Relaxed crystal structures

CuMg13HfTaMo4N20 (P21), relaxed in r2SCAN:
{"group": "P2_1", "cell": {"a": 5.858, "b": 26.051, "c": 6.744, "beta": 90.17}, "sites": [["Hf", "2a", 0.332, 0.194, 0.995], ["Mg", "2a", 0.3308, 0.3994, 0.9912], ["Mg", "2a", 0.3246, 0.5946, 0.9935], ["Mg", "2a", 0.3293, 0.7982, 0.9983], ["Mg", "2a", 0.3329, 0.0008, 0.9999], ["Cu", "2a", 0.344, 0.2013, 0.5084], ["Mg", "2a", 0.3281, 0.3964, 0.497], ["Mg", "2a", 0.3371, 0.5961, 0.4999], ["Mg", "2a", 0.3339, 0.7982, 0.502], ["Mg", "2a", 0.3355, 0.9961, 0.509], ["Mg", "2a", 0.1657, 0.0949, 0.743], ["Mg", "2a", 0.1597, 0.298, 0.7475], ["Mg", "2a", 0.1616, 0.4984, 0.7429], ["Mg", "2a", 0.1604, 0.6974, 0.7404], ["Mg", "2a", 0.163, 0.8976, 0.7566], ["Ta", "2a", 0.1715, 0.0994, 0.2587], ["Mo", "2a", 0.1678, 0.2983, 0.2505], ["Mo", "2a", 0.1683, 0.4991, 0.2457], ["Mo", "2a", 0.1727, 0.6997, 0.2531], ["Mo", "2a", 0.1725, 0.8999, 0.2531], ["N", "2a", 0.3276, 0.0829, 0.0126], ["N", "2a", 0.3261, 0.274, 0.0139], ["N", "2a", 0.3231, 0.4791, 0.0146], ["N", "2a", 0.3216, 0.6779, 0.0138], ["N", "2a", 0.3264, 0.8776, 0.025], ["N", "2a", 0.3296, 0.0745, 0.4894], ["N", "2a", 0.3195, 0.2814, 0.4801], ["N", "2a", 0.3179, 0.4763, 0.4741], ["N", "2a", 0.3231, 0.6784, 0.4759], ["N", "2a", 0.323, 0.8788, 0.4851], ["N", "2a", 0.857, 0.0783, 0.2562], ["N", "2a", 0.8619, 0.2786, 0.2527], ["N", "2a", 0.8642, 0.4777, 0.2429], ["N", "2a", 0.8651, 0.6779, 0.2527], ["N", "2a", 0.8678, 0.8782, 0.2529], ["N", "2a", 0.1769, 0.1751, 0.2512], ["N", "2a", 0.1715, 0.3686, 0.2394], ["N", "2a", 0.1696, 0.5696, 0.2494], ["N", "2a", 0.173, 0.7702, 0.2513], ["N", "2a", 0.1751, 0.9703, 0.2507]]}
